Relaxed structures: P63/mmc Co(0001) on F-43m BN(111)B

4 cells of Co(0001) on 4 of BN(111)B, with [1-210] along [10-1]; the film is strained by +3.5% and +3.5% in the plane and −3.9% along its normal. The learned potential PET-MAD placed the film on the substrate, for up to three pairs of terminations. DFT then relaxed up to 6 Å on each side of the interface, with the rest of the substrate held and the rest of the film rigid, and the same atoms of each slab alone.

The interface (B36Co24N36), relaxed in r2SCAN+rVV10:
96
Lattice="5.1061 0 0 -2.5531 4.422 0 0 0 43.2" pbc="T T F"
B 0 0.06 7.296
B -1.224 2.182 7.296
B 1.224 2.182 7.295
N 2.553 2.948 7.433
N 1.231 0.765 7.481
N 3.876 0.764 7.484
N 0 2.897 7.482
B 1.286 0.733 9.047
B 3.82 0.733 9.047
B 0 2.959 9.048
B 2.553 2.949 9.142
N -0.001 1.474 9.609
N 2.552 1.474 9.583
N -1.277 3.686 9.583
N 1.275 3.685 9.583
B 0 1.474 11.156
B 2.553 1.474 11.156
B -1.276 3.685 11.156
B 1.276 3.685 11.156
N 0 0 11.677
N 2.553 0 11.677
N -1.277 2.211 11.677
N 1.276 2.211 11.677
B 0 0 13.24
B 2.553 0 13.24
B -1.277 2.211 13.24
B 1.276 2.211 13.24
N 1.277 0.737 13.761
N 3.83 0.737 13.761
N 0 2.948 13.761
N 2.553 2.948 13.761
B 1.277 0.737 15.325
B 3.83 0.737 15.325
B 0 2.948 15.325
B 2.553 2.948 15.325
N 0 1.474 15.846
N 2.553 1.474 15.846
N -1.276 3.685 15.846
N 1.276 3.685 15.846
B 0 1.474 17.41
B 2.553 1.474 17.41
B -1.276 3.685 17.41
B 1.276 3.685 17.41
N 0 0 17.931
N 2.553 0 17.931
N -1.277 2.211 17.931
N 1.276 2.211 17.931
B 0 0 19.494
B 2.553 0 19.494
B -1.277 2.211 19.494
B 1.276 2.211 19.494
N 1.277 0.737 20.015
N 3.83 0.737 20.015
N 0 2.948 20.015
N 2.553 2.948 20.015
B 1.277 0.737 21.566
B 3.829 0.731 21.576
B 0.005 2.95 21.576
B 2.548 2.95 21.576
N -0.002 1.475 22.072
N 2.555 1.474 22.072
N -1.276 3.683 22.073
N 1.277 3.685 22.143
B -0.048 1.501 23.614
B 2.602 1.501 23.615
B -1.276 3.629 23.615
B 1.277 3.684 23.811
N -1.276 2.211 24.149
N 0.054 0.03 24.179
N 2.501 0.03 24.18
N 1.277 2.149 24.179
B 1.275 0.738 25.059
Co -1.276 2.211 26.303
Co 1.276 2.232 26.418
Co 0.017 4.412 26.416
Co 2.534 4.412 26.419
Co -0.014 1.482 28.273
Co 2.572 1.485 28.271
Co -1.276 3.664 28.271
Co 1.277 3.685 28.309
Co 0 0.004 30.288
Co 2.546 0.005 30.288
Co 1.273 2.21 30.288
Co 3.826 2.213 30.294
Co -0.004 1.477 32.22
Co 2.549 1.477 32.22
Co -1.281 3.688 32.22
Co 1.272 3.688 32.22
Co 2.549 0.003 34.144
Co 5.102 0.003 34.144
Co 1.272 2.214 34.144
Co 3.826 2.214 34.144
Co -0.004 1.477 36.068
Co 2.549 1.477 36.068
Co -1.281 3.688 36.068
Co 1.272 3.688 36.068

The strained slab of P63/mmc Co(0001) alone (Co24), relaxed in r2SCAN+rVV10:
24
Lattice="5.1061 0 0 -2.5531 4.422 0 0 0 23.04" pbc="T T F"
Co -1.272 2.209 6.669
Co 1.281 2.209 6.669
Co -2.548 4.42 6.669
Co 0.005 4.42 6.669
Co 0.012 1.468 8.544
Co 2.565 1.468 8.544
Co -1.265 3.679 8.544
Co 1.288 3.679 8.544
Co 2.55 0.002 10.555
Co 5.103 0.002 10.555
Co 1.274 2.213 10.555
Co 3.827 2.213 10.555
Co 0 1.474 12.482
Co 2.554 1.474 12.482
Co -1.276 3.685 12.482
Co 1.277 3.685 12.482
Co 0.001 0 14.406
Co 2.554 0 14.406
Co -1.276 2.211 14.406
Co 1.277 2.211 14.406
Co 0 1.474 16.33
Co 2.554 1.474 16.33
Co -1.276 3.685 16.33
Co 1.277 3.685 16.33

The interface (B36Co24N36), relaxed in r2SCAN+rVV10:
96
Lattice="5.1061 0 0 -2.5531 4.422 0 0 0 43.2" pbc="T T F"
N 2.557 1.48 6.678
B 1.48 0.859 7.758
B 3.628 0.861 7.761
B 2.558 2.717 7.757
B 0.003 2.95 8.007
N 0.002 1.498 8.144
N -1.256 3.677 8.145
N 1.262 3.677 8.141
N 2.554 1.48 8.672
B 0.001 1.476 9.91
B -1.269 3.688 9.911
B 1.279 3.686 9.908
B 2.555 1.478 10.072
N 0.002 0 10.378
N -1.256 2.224 10.466
N 1.258 2.223 10.463
N 0.006 4.404 10.464
B 0 0 12.022
B 2.553 0 12.022
B -1.277 2.211 12.022
B 1.276 2.211 12.022
N 1.277 0.737 12.544
N 3.83 0.737 12.544
N 0 2.948 12.544
N 2.553 2.948 12.544
B 1.277 0.737 14.107
B 3.83 0.737 14.107
B 0 2.948 14.107
B 2.553 2.948 14.107
N 0 1.474 14.628
N 2.553 1.474 14.628
N -1.276 3.685 14.628
N 1.276 3.685 14.628
B 0 1.474 16.192
B 2.553 1.474 16.192
B -1.276 3.685 16.192
B 1.276 3.685 16.192
N 0 0 16.713
N 2.553 0 16.713
N -1.277 2.211 16.713
N 1.276 2.211 16.713
B 0 0 18.276
B 2.553 0 18.276
B -1.277 2.211 18.276
B 1.276 2.211 18.276
N 1.277 0.737 18.797
N 3.83 0.737 18.797
N 0 2.948 18.797
N 2.553 2.948 18.797
B 1.277 0.737 20.361
B 3.83 0.737 20.361
B 0 2.948 20.361
B 2.553 2.948 20.361
N 0 1.474 20.882
N 2.553 1.474 20.882
N -1.276 3.685 20.882
N 1.276 3.685 20.882
B 0 1.47 22.45
B -1.28 3.686 22.448
B 1.28 3.687 22.448
B 2.553 1.474 22.452
N -2.553 4.421 22.941
N -1.266 2.217 22.968
N 1.266 2.218 22.969
N -0.001 4.409 22.969
B 2.553 0.082 24.527
B 1.347 2.17 24.529
B 3.758 2.17 24.527
B -2.553 4.421 24.529
N 1.269 0.732 25.001
N 3.837 0.732 25.002
N 2.553 2.956 25.002
Co 0.003 2.947 26.801
Co 1.267 0.732 26.976
Co 3.839 0.733 26.976
Co 2.554 2.96 26.976
Co -1.261 2.223 28.823
Co 1.257 2.224 28.822
Co -0.001 4.406 28.823
Co -0.001 0.002 28.859
Co 1.282 0.742 30.846
Co 3.824 0.742 30.846
Co 2.553 2.943 30.846
Co -0.001 2.95 30.854
Co 2.547 0.005 32.776
Co 5.101 0.005 32.776
Co 1.271 2.216 32.776
Co 3.824 2.216 32.776
Co 1.271 0.742 34.7
Co 3.824 0.742 34.7
Co -0.006 2.953 34.7
Co 2.547 2.953 34.7
Co 2.547 0.005 36.624
Co 5.101 0.005 36.624
Co 1.271 2.216 36.624
Co 3.824 2.216 36.624
